Relaxed point defects in Mg2CdZnS4 (Pmn21)

Each is one defect in a periodic cell, named by the atoms that it adds and removes. Nearby atoms may have rearranged, and its site needn't be the most stable one. Unless it was free, the lattice is the bulk crystal's, which may come from another functional.

One S vacancy (Cd6Mg12S23Zn6, charge +2), relaxed in r2SCAN:
47
Lattice="0 6.9065 -6.4935 8.0262 0 -6.4935 -8.0262 -6.9065 -6.4935" pbc="T T T"
S -0.031 -1.084 -16.959
Zn -0.48 0.907 -16.037
S -0.054 -5.697 -13.877
S -0.01 1.261 -13.872
S -2.126 -2.302 -13.801
S 2.103 -2.238 -13.783
S 5.886 4.59 -13.766
S -3.972 1.05 -13.72
S 4.017 1.063 -13.654
Mg -2.048 -4.618 -13.05
Zn -4.023 -1.182 -13.043
Cd -0.037 -1.142 -12.974
Mg -2.035 2.328 -12.993
Mg 2.02 2.294 -12.991
S -3.99 -1.256 -10.686
S -1.862 -4.58 -10.598
S 4.032 -1.247 -10.642
S 1.94 2.281 -10.555
S 6.15 2.274 -10.551
S -1.838 2.378 -10.561
S 4.011 5.587 -10.634
S -0.079 -0.999 -10.431
Cd -3.922 -5.876 -9.813
Mg -2.004 -2.322 -9.716
Mg -6.017 -2.155 -9.731
Cd 4.055 1.154 -9.701
Zn 0.041 1.258 -9.715
Mg 2.003 4.57 -9.694
Mg 6.019 4.552 -9.745
Cd -3.494 0.873 -9.562
Mg 1.997 -1.701 -9.543
Mg -5.983 -4.615 -7.579
S 0.024 1.257 -7.37
S -2.127 -2.283 -7.294
S 2.094 -2.308 -7.261
S 2.117 4.558 -7.24
S 3.969 1.048 -7.141
Zn -4.005 -1.188 -6.478
Zn 4.018 -1.194 -6.464
Mg -1.995 2.295 -6.484
Cd -0.005 5.743 -6.544
Cd -0.028 -1.112 -6.445
Mg 2.005 2.279 -6.364
S 0.023 -1.096 -3.912
S 1.922 2.326 -3.82
Mg -1.996 -2.251 -3.195
Zn -0.069 1.104 -3.227

One S vacancy (Cd6Mg12S23Zn6, charge -2), relaxed in r2SCAN:
47
Lattice="0 6.9065 -6.4935 8.0262 0 -6.4935 -8.0262 -6.9065 -6.4935" pbc="T T T"
S -0.001 -1.032 -16.915
S 0.068 1.27 -14.086
S -0.036 -5.686 -13.875
S 5.901 4.551 -13.809
S 2.101 -2.439 -13.685
S -2.135 -2.254 -13.747
S 4.041 0.991 -13.663
S -4.114 1.11 -13.569
Mg -1.944 2.232 -13.072
Cd 0.053 -1.041 -13.016
Mg 2.042 2.219 -13.019
Mg -2.029 -4.59 -12.946
Zn -4.039 -1.136 -12.861
S 4.031 -1.295 -10.623
S -1.67 2.224 -10.649
S 4.002 5.668 -10.627
S -2.112 -4.518 -10.527
S -4.08 -1.027 -10.539
S 1.979 2.268 -10.545
S 6.141 2.337 -10.544
S 0.13 -1.208 -10.427
Zn 0.262 -5.335 -10.285
Mg 2.146 -2.719 -9.792
Mg -2.063 -2.187 -9.788
Zn 0.111 1.052 -9.774
Cd 4.07 1.067 -9.762
Cd -4.299 1.799 -9.844
Mg -6.026 -2.237 -9.681
Mg 1.998 4.582 -9.748
Mg 6.048 4.664 -9.717
Cd -4.121 -5.756 -9.637
S 0.03 1.213 -7.403
S 2.112 -2.35 -7.3
S -2.121 -2.328 -7.317
S 2.132 4.588 -7.294
S 4.021 1.04 -7.188
Zn -4.026 -1.22 -6.475
Cd -0.001 -1.177 -6.499
Zn 4.003 -1.218 -6.5
Mg -2.024 2.226 -6.511
Mg 2.025 2.276 -6.487
Cd -0.015 5.739 -6.454
Mg -6.177 -4.698 -6.03
S 1.836 2.348 -4.049
S -0.008 -1.077 -3.924
Mg -2.002 -2.434 -3.3
Zn -0.021 1.177 -3.217

One S vacancy (Cd6Mg12S23Zn6, charge +1, atomic moments summing to 0.3 μB), relaxed in r2SCAN:
47
Lattice="0 6.9065 -6.4935 8.0262 0 -6.4935 -8.0262 -6.9065 -6.4935" pbc="T T T"
S -0.029 -1.055 -16.944
Zn -0.376 0.984 -16.027
S -0.049 -5.695 -13.893
S -2.116 -2.289 -13.785
S 2.118 -2.239 -13.796
S -0.003 1.26 -13.821
S 5.9 4.594 -13.791
S -3.946 1.041 -13.748
S 4.008 1.062 -13.699
Mg -2.02 -4.597 -13.019
Zn -4.01 -1.177 -12.964
Cd -0.015 -1.142 -12.929
Mg -2.03 2.322 -12.922
Mg 2.056 2.28 -12.944
S -1.827 -4.513 -10.567
S 4.057 -1.275 -10.641
S -3.994 -1.088 -10.632
S 6.115 2.274 -10.557
S 4.024 5.605 -10.637
S -1.881 2.257 -10.494
S 1.903 2.282 -10.507
S 0.078 -1.112 -10.387
Cd -3.881 -5.843 -9.832
Mg -5.981 -2.133 -9.755
Cd -4.231 1.389 -9.788
Mg 2.099 -2.288 -9.687
Mg -2.009 -2.189 -9.712
Zn 0.027 1.148 -9.677
Cd 4.002 1.099 -9.701
Mg 2.013 4.581 -9.691
Mg 6.024 4.559 -9.735
Mg -5.962 -4.618 -7.535
S -2.115 -2.298 -7.281
S 2.128 -2.332 -7.275
S 0.033 1.251 -7.331
S 2.134 4.571 -7.232
S 4.003 1.062 -7.127
Zn -3.984 -1.153 -6.488
Zn 4.024 -1.193 -6.484
Cd 0.012 -1.137 -6.486
Mg -2.024 2.274 -6.519
Cd -0.004 5.743 -6.533
Mg 2.022 2.279 -6.373
S 0.037 -1.09 -3.929
S 1.931 2.338 -3.835
Zn -0.082 1.117 -3.253
Mg -1.96 -2.33 -3.248

One Mg vacancy (Cd6Mg11S24Zn6, charge -2), relaxed in r2SCAN:
47
Lattice="0 6.9065 -6.4935 8.0262 0 -6.4935 -8.0262 -6.9065 -6.4935" pbc="T T T"
S 0.009 -1.07 -16.909
Zn 0.035 1.208 -16.205
S 0.039 -5.603 -13.884
S -2.11 -2.323 -13.78
S 2.144 -2.341 -13.776
S -0.032 1.251 -13.84
S 5.946 4.629 -13.784
S 4.041 1.085 -13.687
S -4.066 1.059 -13.62
Mg -1.949 -4.648 -13
Cd 0.084 -1.183 -13.035
Zn -3.986 -1.125 -13.005
Mg -2.1 2.25 -13
Mg 2.013 2.287 -13.049
S -4.009 -1.289 -10.638
S 4.019 -1.249 -10.642
S 1.892 2.305 -10.572
S 6.122 2.312 -10.566
S 4.019 5.658 -10.637
S -1.925 -4.637 -10.535
S 1.858 -4.611 -10.537
S -1.914 2.298 -10.53
S 0 -1.064 -10.43
Mg 1.995 -2.356 -9.789
Mg -1.997 -2.32 -9.755
Cd -4.119 1.127 -9.801
Cd 4.013 1.123 -9.752
Zn -0.016 1.174 -9.757
Mg 1.999 4.617 -9.75
Mg -6.022 -2.315 -9.673
Mg 6.041 4.621 -9.727
Cd -4.045 -5.771 -9.602
S 0.016 1.259 -7.401
S -2.119 -2.304 -7.297
S 2.131 -2.286 -7.309
S 2.125 4.59 -7.314
S 4.019 1.065 -7.191
Zn -4.078 -1.188 -6.536
Zn 4.033 -1.179 -6.486
Cd -0.008 -1.134 -6.512
Mg -2.002 2.314 -6.514
Mg 2.031 2.305 -6.484
Cd 0.064 5.915 -6.495
S 1.884 2.287 -4.066
S -0.002 -1.062 -3.953
Mg -2 -2.295 -3.25
Zn -0.015 1.186 -3.156

One interstitial S atom (Cd6Mg12S25Zn6, charge -2), loosely relaxed in r2SCAN:
49
Lattice="0 6.9065 -6.4935 8.0262 0 -6.4935 -8.0262 -6.9065 -6.4935" pbc="T T T"
S 0.049 -1.144 -16.953
S 2.172 1.991 -16.759
Zn 0.031 1.114 -16.214
S 0.011 -5.715 -13.985
S -2.223 -2.224 -13.94
S 0.006 1.236 -13.839
S 5.873 4.655 -13.812
S 4.123 1.051 -13.604
S -4.141 1.138 -13.489
Mg 2.063 2.31 -13.09
Zn -4.009 -1.134 -12.998
Mg -2.029 2.3 -13.002
Cd 0.036 -1.11 -12.912
Mg -1.814 -4.474 -12.826
S 0.021 -3.262 -11.636
S -3.829 -1.456 -10.692
S 3.913 -1.276 -10.675
S 3.945 5.641 -10.712
S 1.959 2.412 -10.609
S 6.086 2.316 -10.539
S -1.888 2.404 -10.542
S -2.102 -4.945 -10.336
S 0.017 -0.653 -10.162
Mg 1.779 -2.411 -9.955
Mg -1.693 -2.476 -9.933
Mg -5.921 -2.328 -9.8
Mg 1.953 4.67 -9.777
Mg 5.988 4.652 -9.821
Cd -3.732 0.862 -9.664
Cd 3.966 1.103 -9.743
Zn 0.053 1.495 -9.62
Cd -4.212 -5.909 -9.514
S -5.745 -2.272 -7.423
S -2.017 -2.327 -7.396
S 2.136 -2.286 -7.424
S 0.067 1.44 -7.275
S 2.105 4.648 -7.33
S 4.129 1.154 -7.186
Cd 0.043 -1.048 -6.669
Zn 3.963 -1.09 -6.551
Zn -3.901 -1.229 -6.533
Mg -1.997 2.376 -6.461
Mg 2.145 2.362 -6.471
Cd -0.015 5.8 -6.508
Mg -6.193 -4.49 -6.268
S -0.055 -1.064 -4.052
S 1.868 2.265 -4.061
Mg -2.081 -2.223 -3.279
Zn -0.048 1.156 -3.305

One interstitial S atom (Cd6Mg12S25Zn6, charge -1, atomic moments summing to 0.7 μB), loosely relaxed in r2SCAN:
49
Lattice="0 6.9065 -6.4935 8.0262 0 -6.4935 -8.0262 -6.9065 -6.4935" pbc="T T T"
S 0.053 -1.158 -16.944
S 2.136 1.995 -16.805
Zn 0.041 1.061 -16.188
S 0.005 -5.672 -13.931
S -2.181 -2.199 -13.913
S 0.011 1.287 -13.847
S 5.89 4.647 -13.803
S 4.11 1.068 -13.628
S -4.127 1.137 -13.535
Mg 2.077 2.333 -13.071
Zn -4.016 -1.132 -12.99
Cd 0.018 -1.062 -12.978
Mg -2.044 2.317 -13.014
Mg -1.884 -4.474 -12.865
S -0.02 -3.216 -11.535
S -3.851 -1.447 -10.679
S 3.93 -1.282 -10.671
S 3.967 5.627 -10.708
S -1.903 2.389 -10.56
S 1.977 2.406 -10.605
S 6.114 2.298 -10.548
S -2.047 -4.944 -10.375
S 0.038 -0.7 -10.284
Mg -1.761 -2.468 -9.869
Mg 1.846 -2.421 -9.894
Mg -5.936 -2.34 -9.783
Mg 6.003 4.626 -9.818
Mg 1.971 4.667 -9.762
Cd -3.758 0.875 -9.674
Cd 3.993 1.098 -9.746
Zn 0.055 1.487 -9.705
Cd -4.19 -5.923 -9.562
S -2.052 -2.299 -7.381
S 2.129 -2.27 -7.407
S -5.819 -2.249 -7.374
S 0.06 1.365 -7.363
S 2.112 4.641 -7.318
S 4.11 1.148 -7.193
Cd 0.035 -1.079 -6.589
Zn -3.941 -1.189 -6.519
Zn 3.986 -1.098 -6.549
Mg 2.106 2.337 -6.493
Mg -1.973 2.352 -6.482
Cd -0.006 5.81 -6.504
Mg -6.164 -4.49 -6.287
S 1.885 2.262 -4.066
S -0.039 -1.054 -4.004
Mg -2.064 -2.233 -3.266
Zn -0.024 1.174 -3.265

One interstitial Mg atom (Cd6Mg13S24Zn6, charge +1, atomic moments summing to 0.5 μB), relaxed in r2SCAN:
49
Lattice="0 6.9065 -6.4935 8.0262 0 -6.4935 -8.0262 -6.9065 -6.4935" pbc="T T T"
S -0.02 -1.116 -16.841
Zn 0.028 1.109 -16.133
S -2.645 -2.539 -13.952
S 0.011 -5.608 -13.833
S 5.85 4.621 -13.791
S 0.163 1.088 -13.75
S 3.953 1.023 -13.618
S -3.989 1.071 -13.615
Cd -0.379 -1.627 -13.343
Mg 2.028 2.552 -13.131
Zn -4.205 -1.159 -12.951
Mg -1.904 2.185 -12.959
Mg -2.033 -4.655 -12.923
Mg 1.926 -0.17 -12.135
S 3.951 -1.183 -10.72
S 1.929 2.175 -10.658
S -3.978 -1.297 -10.614
S 6.169 2.254 -10.571
S 3.951 5.638 -10.642
S -1.853 -4.667 -10.473
S 1.903 -4.649 -10.475
S 0.118 -1.001 -10.546
S -1.911 2.319 -10.507
Mg -1.892 -2.314 -9.835
Mg 5.955 4.558 -9.805
Cd -4.011 -5.816 -9.679
Mg -6.004 -2.296 -9.666
Mg 1.999 -2.347 -9.73
Cd -4.002 1.072 -9.729
Zn -0.031 1.197 -9.686
Mg 1.972 4.555 -9.726
Cd 4.101 1.181 -9.623
S -1.812 -2.413 -7.37
S -0.013 1.321 -7.378
S 2.135 -2.131 -7.345
S 1.946 4.615 -7.281
S -5.705 -2.232 -7.2
S 3.975 1.078 -7.122
Zn -3.638 -1.332 -6.624
Zn 4.033 -1.127 -6.453
Mg -2.051 2.314 -6.499
Mg -5.986 -4.578 -6.441
Cd 0.068 -0.996 -6.413
Mg 1.998 2.343 -6.419
Cd -0.093 5.828 -6.431
S 1.917 2.302 -3.973
S -0.013 -1.073 -3.894
Mg -2.038 -2.264 -3.241
Zn 0.029 1.172 -3.18

One interstitial Zn atom (Cd6Mg12S24Zn7, charge +1, atomic moments summing to 0.6 μB), relaxed in r2SCAN:
49
Lattice="0 6.9065 -6.4935 8.0262 0 -6.4935 -8.0262 -6.9065 -6.4935" pbc="T T T"
S 0.013 -1.063 -16.934
Zn -0.039 1.143 -16.226
S -0.026 -5.673 -13.892
S 0.034 1.253 -13.904
S -2.117 -2.315 -13.801
S 2.105 -2.291 -13.811
S 5.913 4.605 -13.765
S -4.002 1.017 -13.733
S 4.022 1.079 -13.637
Mg -1.993 2.272 -13.098
Mg -2.021 -4.617 -12.993
Zn -4.016 -1.207 -13.025
Cd -0.017 -1.129 -13.015
Mg 2.015 2.307 -12.977
S -4.017 -1.295 -10.673
S 1.933 -4.579 -10.563
S 4.011 -1.262 -10.616
S -1.942 2.333 -10.56
S 4.028 5.621 -10.646
S -1.879 -4.606 -10.548
S -0.037 -1.024 -10.457
S 1.879 2.3 -10.541
S 6.139 2.293 -10.54
Cd -4.01 -5.811 -9.793
Mg -6.035 -2.31 -9.766
Mg -2.002 -2.299 -9.764
Mg 6.045 4.61 -9.75
Mg 1.904 -2.234 -9.681
Cd -4.022 0.979 -9.651
Zn 0.019 1.18 -9.706
Cd 4.012 1.222 -9.689
Mg 2.011 4.617 -9.743
S -0.004 1.266 -7.393
S -2.096 -2.273 -7.317
S 2.121 -2.299 -7.279
S 2.113 4.584 -7.305
S 4.006 1.054 -7.163
Mg -6.028 -4.653 -6.611
Zn -4.014 -1.159 -6.546
Zn 4.023 -1.183 -6.479
Cd 0.012 -1.103 -6.49
Mg -1.995 2.304 -6.478
Mg 2.013 2.29 -6.485
Cd 0.019 5.773 -6.494
Zn -4.021 -3.529 -4.988
S 1.895 2.289 -4.043
S 0.031 -1.048 -3.945
Mg -1.914 -2.235 -3.176
Zn 0.004 1.179 -3.238

S in place of one Mg atom (Cd6Mg11S25Zn6, charge +2), loosely relaxed in r2SCAN:
48
Lattice="0 6.9065 -6.4935 8.0262 0 -6.4935 -8.0262 -6.9065 -6.4935" pbc="T T T"
S -0.015 -1.101 -16.904
Zn -0.233 1.062 -16.215
S 0.018 1.303 -13.944
S -2.124 -2.311 -13.799
S 5.917 4.614 -13.78
S 0.18 -5.597 -13.73
S 2.028 -2.179 -13.707
S -3.928 0.961 -13.687
S 3.997 1.085 -13.725
Zn -4.02 -1.256 -12.956
Mg -1.996 2.343 -12.999
Mg 2.023 2.32 -12.983
Mg -2.056 -4.563 -12.934
Cd -0.134 -1.018 -12.946
S 1.804 -4.653 -10.855
S 4.004 5.616 -10.67
S -4.045 -1.273 -10.62
S 4.031 -1.251 -10.644
S -1.859 2.34 -10.564
S 1.899 2.287 -10.553
S -1.947 -4.582 -10.519
S 6.154 2.272 -10.506
S -0.051 -1.035 -10.422
Cd -4.044 -5.854 -9.756
Mg 1.982 -2.164 -9.801
Mg 2.007 4.588 -9.75
Mg -6.04 -2.298 -9.693
Mg -2.017 -2.275 -9.701
Cd -3.821 1.047 -9.744
Cd 4 1.123 -9.732
Zn 0.016 1.198 -9.703
Mg 5.991 4.583 -9.748
S 2.117 -2.316 -7.373
S 0.014 1.259 -7.371
S -2.126 -2.267 -7.275
S 2.137 4.575 -7.307
S 4.067 1.048 -7.186
Zn 4.003 -1.191 -6.513
Zn -3.972 -1.13 -6.464
Cd 0.028 -1.119 -6.491
Mg -2.004 2.29 -6.483
Mg 2.053 2.265 -6.507
S -6.098 -4.614 -6.436
Cd 0.035 5.614 -6.438
S 1.944 2.329 -4.042
S 0.027 -1.052 -3.907
Zn 0.068 1.188 -3.407
Mg -1.984 -2.267 -3.235

S in place of one Mg atom (Cd6Mg11S25Zn6, charge +4), relaxed in r2SCAN:
48
Lattice="0 6.9065 -6.4935 8.0262 0 -6.4935 -8.0262 -6.9065 -6.4935" pbc="T T T"
S 0.026 -1.116 -16.798
Zn -0.338 0.995 -16.102
S -0.068 1.275 -13.861
S -2.166 -2.263 -13.788
S 5.975 4.656 -13.76
S 3.942 1.075 -13.717
S 2.041 -2.641 -13.546
Mg -1.975 -4.544 -12.952
Mg 1.981 2.307 -12.923
Mg -2.034 2.424 -12.904
Zn -4.095 -1.567 -12.781
Cd -0.244 -0.997 -12.823
S 1.913 -4.63 -10.877
S 4.025 5.6 -10.679
S 4.079 -1.234 -10.597
S -1.911 -4.576 -10.515
S -4.053 -1.299 -10.533
S -1.876 2.317 -10.519
S 1.898 2.282 -10.505
S 6.104 2.28 -10.525
S -0.013 -1.046 -10.375
Cd -4.085 -5.813 -10.179
Mg 2.029 -2.176 -9.815
Mg 2.016 4.601 -9.78
Mg 5.999 4.575 -9.754
Mg -6.038 -2.39 -9.673
Mg -1.983 -2.275 -9.687
Cd -3.842 1.058 -9.721
Cd 3.989 1.13 -9.677
Zn 0.016 1.202 -9.678
S 2.18 -2.373 -7.401
S -0.035 1.234 -7.361
S -2.077 -2.266 -7.283
S 2.096 4.608 -7.334
S -7.659 -5.551 -7.227
S -4.407 -5.606 -7.113
S 4.113 1.062 -7.129
Cd 0.129 -1.155 -6.55
Mg 2.026 2.263 -6.634
Zn 4.031 -1.216 -6.537
Mg -2.043 2.327 -6.507
S -6.025 -4.592 -6.442
Zn -3.613 -0.946 -6.307
Cd 0.05 5.605 -6.328
S 1.869 2.343 -4.163
S 0.035 -1.095 -3.973
Zn -0.001 1.135 -3.736
Mg -1.947 -2.278 -3.203

S in place of one Mg atom (Cd6Mg11S25Zn6, charge -2), relaxed in r2SCAN:
48
Lattice="0 6.9065 -6.4935 8.0262 0 -6.4935 -8.0262 -6.9065 -6.4935" pbc="T T T"
S -0.019 -1.185 -16.954
S 1.874 2.111 -16.259
Zn -0.113 0.978 -16.081
S -0.006 -5.708 -13.919
S -2.258 -2.426 -13.835
S 5.942 4.63 -13.806
S -0.172 1.013 -13.729
S 4.24 1.119 -13.665
S -4.133 1.061 -13.601
Mg 2 2.195 -13.588
Zn -4.058 -1.147 -13.077
Mg -1.961 -4.721 -13.011
Mg -2.129 2.18 -12.942
Cd -0.303 -1.291 -12.701
S 1.548 -3.061 -12.611
S 1.885 2.272 -10.788
S -3.986 -1.368 -10.703
S 4.018 5.63 -10.676
S 4.069 -1.24 -10.643
S 6.138 2.263 -10.555
S -1.902 -4.697 -10.527
S -1.906 2.305 -10.512
S -0.123 -1.024 -10.173
Mg 1.957 -2.386 -10.098
Mg -6.017 -2.382 -9.816
Cd -3.931 0.977 -9.754
Cd 3.943 1.161 -9.809
Zn 0.047 1.258 -9.756
Mg 1.999 4.527 -9.844
Mg 6.004 4.551 -9.762
Mg -2.042 -2.406 -9.656
Cd -4.029 -5.843 -9.59
S 2.189 -2.264 -7.455
S -5.6 -1.782 -7.51
S 0.087 1.298 -7.399
S 2.097 4.548 -7.378
S -1.976 -2.4 -7.224
S 4.019 1.049 -7.236
Cd 0.14 -1.126 -6.59
Zn 4.008 -1.191 -6.537
Mg 2.085 2.292 -6.475
Mg -1.883 2.37 -6.486
Cd 0.044 5.832 -6.542
Zn -3.691 -1.066 -6.435
S 1.908 2.225 -4.054
S 0.025 -1.099 -4.014
Mg -1.972 -2.288 -3.255
Zn -0.024 1.105 -3.187

S in place of one Mg atom (Cd6Mg11S25Zn6, charge -4), relaxed in r2SCAN:
48
Lattice="0 6.9065 -6.4935 8.0262 0 -6.4935 -8.0262 -6.9065 -6.4935" pbc="T T T"
S -0.029 -1.077 -17.1
Zn -0.067 0.993 -15.923
S 1.894 2.123 -15.877
S 2.333 -1.062 -14.561
S 0.074 -5.615 -13.99
S -2.009 -2.386 -13.876
S 5.971 4.729 -13.812
S -4.166 0.997 -13.737
S -0.297 1.013 -13.572
Mg 1.964 2.179 -13.388
S 4.231 1.24 -13.283
Zn -3.864 -1.173 -13.189
Mg -1.902 -4.685 -13.056
Cd 0.285 -1.499 -12.921
Mg -2.26 2.139 -12.847
S 1.882 -3.332 -12.252
S -3.853 -1.387 -10.884
S 1.801 2.286 -10.697
S 4.033 5.645 -10.696
S -1.827 -4.711 -10.568
S 4.047 -1.242 -10.551
S 6.23 2.367 -10.54
S -2.076 2.223 -10.39
S -0.081 -1.072 -10.22
Mg 1.966 -2.456 -9.961
Mg -5.976 -2.273 -10.034
Cd 4.008 1.191 -10.026
Mg 1.987 4.567 -9.894
Zn -0.071 1.191 -9.772
Mg 6.072 4.641 -9.788
Cd -3.975 -5.786 -9.694
Mg -2.01 -2.421 -9.699
Cd -4.055 0.712 -9.301
S 0.047 1.309 -7.397
S 2.162 4.556 -7.436
S 2.079 -2.188 -7.274
S 4.075 1.105 -7.326
S -2.241 -2.456 -7.238
Cd 0.12 5.918 -6.652
Cd -0.118 -1.138 -6.629
Zn 3.984 -1.127 -6.573
Mg 2.101 2.28 -6.582
Mg -1.879 2.474 -6.478
Zn -4.435 -1.909 -6.354
S 1.935 2.265 -4.15
S -0.026 -1.098 -4.024
Mg -2.019 -2.334 -3.254
Zn 0.013 1.134 -3.242

S in place of one Mg atom (Cd6Mg11S25Zn6, charge +3, atomic moments summing to 0.7 μB), loosely relaxed in r2SCAN:
48
Lattice="0 6.9065 -6.4935 8.0262 0 -6.4935 -8.0262 -6.9065 -6.4935" pbc="T T T"
S 0.013 -1.09 -16.857
Zn -0.179 1.104 -16.23
S 0.068 1.25 -13.941
S -2.174 -2.283 -13.812
S 5.93 4.643 -13.78
S 0.256 -5.459 -13.651
S -3.811 0.928 -13.747
S 3.969 1.021 -13.732
S 1.976 -2.523 -13.546
Mg -1.911 2.336 -12.971
Mg -2.068 -4.524 -12.911
Zn -4.078 -1.263 -12.926
Cd -0.218 -1.021 -12.896
Mg 2.039 2.305 -12.946
S 1.812 -4.535 -10.758
S 4.006 5.61 -10.69
S -4.086 -1.282 -10.593
S 4.028 -1.236 -10.607
S 6.115 2.307 -10.569
S -1.938 -4.583 -10.504
S -1.889 2.337 -10.543
S 1.886 2.292 -10.528
S -0.072 -1.01 -10.404
Cd -4.041 -5.866 -9.821
Mg 1.966 -2.109 -9.758
Cd -3.881 1.066 -9.764
Mg 2.004 4.604 -9.771
Mg 5.995 4.604 -9.767
Mg -6.06 -2.375 -9.715
Mg -2.034 -2.271 -9.716
Cd 3.999 1.149 -9.733
Zn -0.007 1.224 -9.684
S 2.144 -2.338 -7.359
S 0.004 1.25 -7.355
S -2.108 -2.307 -7.294
S 2.113 4.596 -7.328
S 4.099 1.059 -7.2
Mg 2.073 2.269 -6.572
Zn 4.009 -1.173 -6.524
Cd 0.052 -1.147 -6.53
Mg -2.04 2.301 -6.542
S -6.151 -4.517 -6.37
Zn -3.793 -1.102 -6.368
Cd 0.039 5.58 -6.383
S 1.942 2.298 -4.1
S 0.01 -1.075 -3.951
Zn 0.011 1.17 -3.753
Mg -1.987 -2.268 -3.226

S in place of one Mg atom (Cd6Mg11S25Zn6, charge +1, atomic moments summing to 0.6 μB), loosely relaxed in r2SCAN:
48
Lattice="0 6.9065 -6.4935 8.0262 0 -6.4935 -8.0262 -6.9065 -6.4935" pbc="T T T"
S -0.022 -1.106 -16.895
Zn -0.203 1.085 -16.195
S 0.018 1.33 -13.92
S -2.071 -2.316 -13.793
S 2.145 -2.063 -13.81
S 5.924 4.608 -13.793
S 0.016 -5.721 -13.672
S -3.895 1.002 -13.703
S 4.037 1.137 -13.734
Zn -3.96 -1.183 -13.003
Cd -0.01 -1.042 -13.006
Mg -2.01 2.347 -13.011
Mg 2.038 2.32 -12.998
Mg -2.095 -4.567 -12.928
S 1.757 -4.713 -10.694
S -4.011 -1.276 -10.664
S 4.027 -1.262 -10.657
S 4.009 5.617 -10.669
S -1.872 2.325 -10.563
S 1.898 2.293 -10.561
S -1.954 -4.587 -10.517
S -0.031 -1.043 -10.453
S 6.142 2.265 -10.505
Mg 1.973 -2.228 -9.83
Cd -3.901 1.056 -9.782
Cd -4.04 -5.844 -9.709
Mg -6.011 -2.273 -9.712
Mg -2.001 -2.274 -9.714
Cd 3.986 1.102 -9.739
Zn 0.008 1.183 -9.726
Mg 2.015 4.589 -9.741
Mg 5.997 4.581 -9.734
S 2.129 -2.31 -7.384
S 0.028 1.267 -7.384
S -2.084 -2.242 -7.282
S 2.178 4.57 -7.303
S 4.036 1.037 -7.19
Zn 4.012 -1.203 -6.509
Zn -3.956 -1.096 -6.498
Cd 0.051 -1.112 -6.495
Mg -1.984 2.3 -6.487
Mg 2.052 2.27 -6.487
Cd 0.055 5.569 -6.423
S -6.401 -4.624 -6.313
S 1.922 2.322 -4.027
S 0.029 -1.053 -3.903
Zn 0.052 1.188 -3.357
Mg -1.989 -2.282 -3.252

S in place of one Mg atom (Cd6Mg11S25Zn6, charge -1, atomic moments summing to 0.7 μB), relaxed in r2SCAN:
48
Lattice="0 6.9065 -6.4935 8.0262 0 -6.4935 -8.0262 -6.9065 -6.4935" pbc="T T T"
S -0.052 -1.144 -16.959
S 1.916 2.118 -16.265
Zn -0.098 1.036 -16.132
S 0.054 -5.612 -13.867
S -2.33 -2.425 -13.869
S -0.154 1.069 -13.775
S 5.943 4.618 -13.777
S 4.214 1.043 -13.64
S -4.131 1.086 -13.583
Mg 2.023 2.209 -13.518
Zn -4.106 -1.128 -13.06
Mg -1.994 -4.702 -13.023
Mg -2.119 2.203 -12.94
Cd -0.492 -1.162 -12.785
S 1.372 -3.012 -12.727
S 1.908 2.265 -10.787
S -3.965 -1.36 -10.681
S 3.998 5.652 -10.656
S -1.902 -4.685 -10.552
S 4.049 -1.31 -10.634
S 6.162 2.246 -10.551
S -1.874 2.284 -10.511
S -0.06 -1.072 -10.293
Mg -6.056 -2.348 -9.956
Mg 1.987 -2.398 -9.901
Cd 3.967 1.123 -9.838
Zn 0.08 1.227 -9.779
Mg 2.001 4.523 -9.821
Mg 5.981 4.55 -9.797
Mg -2.005 -2.412 -9.678
Cd -3.898 0.982 -9.735
Cd -4.017 -5.827 -9.576
S -5.532 -2.007 -7.545
S 2.182 -2.258 -7.372
S 0.087 1.262 -7.425
S 4.03 1.03 -7.265
S 2.067 4.557 -7.349
S -1.937 -2.39 -7.246
Cd 0.028 5.868 -6.552
Zn 4.027 -1.181 -6.5
Cd 0.141 -1.109 -6.492
Mg -1.886 2.327 -6.492
Mg 2.086 2.27 -6.505
Zn -3.658 -1.128 -6.404
S 1.921 2.23 -4.075
S 0.019 -1.083 -3.94
Mg -1.966 -2.317 -3.225
Zn 0.02 1.15 -3.164

S in place of one Mg atom (Cd6Mg11S25Zn6, charge -3, atomic moments summing to 0.7 μB), relaxed in r2SCAN:
48
Lattice="0 6.9065 -6.4935 8.0262 0 -6.4935 -8.0262 -6.9065 -6.4935" pbc="T T T"
S -0.041 -1.095 -17.072
S 1.937 2.081 -16.184
Zn -0.084 1.016 -16.01
S 2.198 -1.242 -14.401
S 0.064 -5.609 -13.965
S -2.046 -2.377 -13.84
S 5.964 4.685 -13.795
S -4.134 1 -13.703
S -0.234 1.108 -13.673
Mg 1.997 2.189 -13.495
S 4.208 1.145 -13.422
Zn -3.916 -1.172 -13.132
Mg -1.927 -4.693 -13.049
Cd 0.148 -1.415 -12.863
Mg -2.217 2.171 -12.897
S 1.977 -3.29 -12.262
S -3.916 -1.388 -10.797
S 1.834 2.288 -10.734
S 4.022 5.628 -10.692
S -1.859 -4.698 -10.569
S 6.193 2.337 -10.554
S 4.078 -1.197 -10.507
S -2.014 2.251 -10.448
S -0.088 -1.065 -10.268
Mg -6.028 -2.325 -9.983
Mg 1.993 -2.382 -9.912
Cd 3.983 1.229 -9.906
Mg 1.991 4.552 -9.862
Zn -0.024 1.211 -9.789
Mg 6.053 4.617 -9.776
Cd -3.992 -5.816 -9.671
Mg -2.019 -2.418 -9.694
Cd -3.955 0.772 -9.42
S 0.046 1.282 -7.418
S 2.151 4.553 -7.403
S 2.078 -2.229 -7.337
S 4.048 1.074 -7.276
S -2.215 -2.41 -7.237
Zn 3.989 -1.172 -6.562
Cd -0.082 -1.138 -6.584
Mg 2.075 2.274 -6.552
Cd 0.098 5.915 -6.629
Mg -1.91 2.412 -6.496
Zn -4.285 -1.756 -6.283
S 1.921 2.237 -4.126
S -0.008 -1.097 -4.006
Mg -1.988 -2.326 -3.234
Zn -0.006 1.135 -3.223
